Li4LuSc3Te8 (C2/m)

Li4LuSc3Te8 was modelled from LiScTe2 (P-3m1; itself a constructed crystal) by rearranging the Li and Sc atoms into a pattern of space group Pnnm, then replacing 25% of the Sc by In in an ordered pattern, then replacing In by Lu.

We optimised the atoms and lattice with plane-wave HSE06 in our DFT code, keeping the symmetry. For comparison we relaxed it with r2SCAN (our DFT code) and the machine-learned potential PET-OMat-S.

Computing times, on virtual CPUs of a shared AMD EPYC server
Method | k-points | One run
HSE06 (our DFT code) | 4×4×4 | 67 s on 6 CPUs
HSE06 (VASP) | 2×2×2 | not given
r2SCAN (our DFT code) | 4×4×4 | 67 s on 2 CPUs
MS1 (VASP) | 4×4×4 | not given
SCAN (VASP) | 4×4×4 | not given
HISS+SOC (our DFT code) | 2×2×2 | 2.2 min on 6 CPUs
PET-OMat-S | n/a | under 1 s on 1 CPU
One run is the wall time to compute the 16-atom cell from scratch, at fixed geometry with those k-points, plus any analysis of its bands, orbitals and charges, which differs between methods. Semilocal runs correct the energies, forces and stresses of HSE06 (VASP) and HISS+SOC (our DFT code) for a coarse k-mesh, and a single run's time leaves them out.

Spin-orbit coupling is left out of the properties listed below, though the crystal holds Te.

Monoclinic, C2/m (No. 12), with a = 13.739 Å, b = 8.350 Å, c = 9.970 Å, β = 133.5°
Li 4e (1/4, 1/4, 0), 4i (0.2507, 0, 0.501)
Lu 2c (0, 0, 1/2)
Sc 2d (0, 1/2, 1/2), 4g (0, 0.251, 0)
Te 8j (0.2927, 0.244, 0.332), 4i (0.4625, 0, 0.166), 4i (0.0382, 0, 0.838)

Property | HSE06 | r2SCAN | PET-OMat-S
Band gap (eV) | 1.26 | 0.86 | n/a
Formation energy (eV/atom) | −1.380 | −1.381 | −1.179
Volume per atom (Å³) | 25.93 | 26.18 | 26.30
Bulk modulus (GPa) | n/a | n/a | 42
Harmonic-mean electron mass (m_e) | 0.390 | 0.421 | n/a
Harmonic-mean hole mass (m_e) | 0.26 | 0.27 | n/a

In HSE06 the gap is direct; the valence edge is mainly Te p; the conduction edge is mainly Sc d. PBEsol in our DFT code disagrees on the band gap, giving 0.42 eV.

At 0 K, PBEsol in our DFT code finds no imaginary vibration at the zone centre.